Relaxed crystal structures

Cu23Ag17 (P1), relaxed in revTPSS:
{"group": "P1", "cell": {"a": 5.47, "b": 9.079, "c": 11.012, "alpha": 92.6, "beta": 89.86, "gamma": 89.88}, "sites": [["Cu", "1a", 0, 0, 0], ["Cu", "1a", 0.0049, 0.3098, 0.7856], ["Cu", "1a", 0.0129, 0.8028, 0.8082], ["Cu", "1a", 0.2319, 0.3718, 0.5891], ["Cu", "1a", 0.2356, 0.2441, 0.9711], ["Cu", "1a", 0.2381, 0.6815, 0.4037], ["Cu", "1a", 0.244, 0.5583, 0.8018], ["Cu", "1a", 0.2441, 0.0488, 0.8018], ["Cu", "1a", 0.4898, 0.8015, 0.805], ["Cu", "1a", 0.5005, 0.4753, 0.9913], ["Cu", "1a", 0.5109, 0.9099, 0.4058], ["Cu", "1a", 0.5164, 0.7271, 0.2271], ["Cu", "1a", 0.75, 0.9645, 0.2041], ["Cu", "1a", 0.7528, 0.4942, 0.186], ["Cu", "1a", 0.7535, 0.8517, 0.6042], ["Cu", "1a", 0.7611, 0.2493, 0.9717], ["Cu", "1a", 0.7623, 0.6792, 0.4118], ["Cu", "1a", 0.7667, 0.3693, 0.588], ["Cu", "1a", 0.9791, 0.7302, 0.2249], ["Cu", "1a", 0.9859, 0.9153, 0.4062], ["Cu", "1a", 0.0013, 0.4763, 0.9877], ["Cu", "1a", 0.9997, 0.6087, 0.5969], ["Cu", "1a", 0.9984, 0.4403, 0.3959], ["Ag", "1a", 0.0009, 0.1181, 0.5974], ["Ag", "1a", 0.2408, 0.4983, 0.1904], ["Ag", "1a", 0.2414, 0.8581, 0.6052], ["Ag", "1a", 0.2451, 0.9616, 0.2079], ["Ag", "1a", 0.2467, 0.178, 0.3888], ["Ag", "1a", 0.2492, 0.7309, 0.0131], ["Ag", "1a", 0.4923, 0.309, 0.7833], ["Ag", "1a", 0.4978, 0.0012, -0.0004], ["Ag", "1a", 0.4968, 0.6078, 0.6012], ["Ag", "1a", 0.5007, 0.2366, 0.172], ["Ag", "1a", 0.5023, 0.1123, 0.5925], ["Ag", "1a", 0.5079, 0.4369, 0.3899], ["Ag", "1a", 0.7513, 0.1704, 0.3843], ["Ag", "1a", 0.7517, 0.737, 0.0153], ["Ag", "1a", 0.7574, 0.043, 0.7976], ["Ag", "1a", 0.7605, 0.5606, 0.8012], ["Ag", "1a", 0.9953, 0.2311, 0.1742]]}
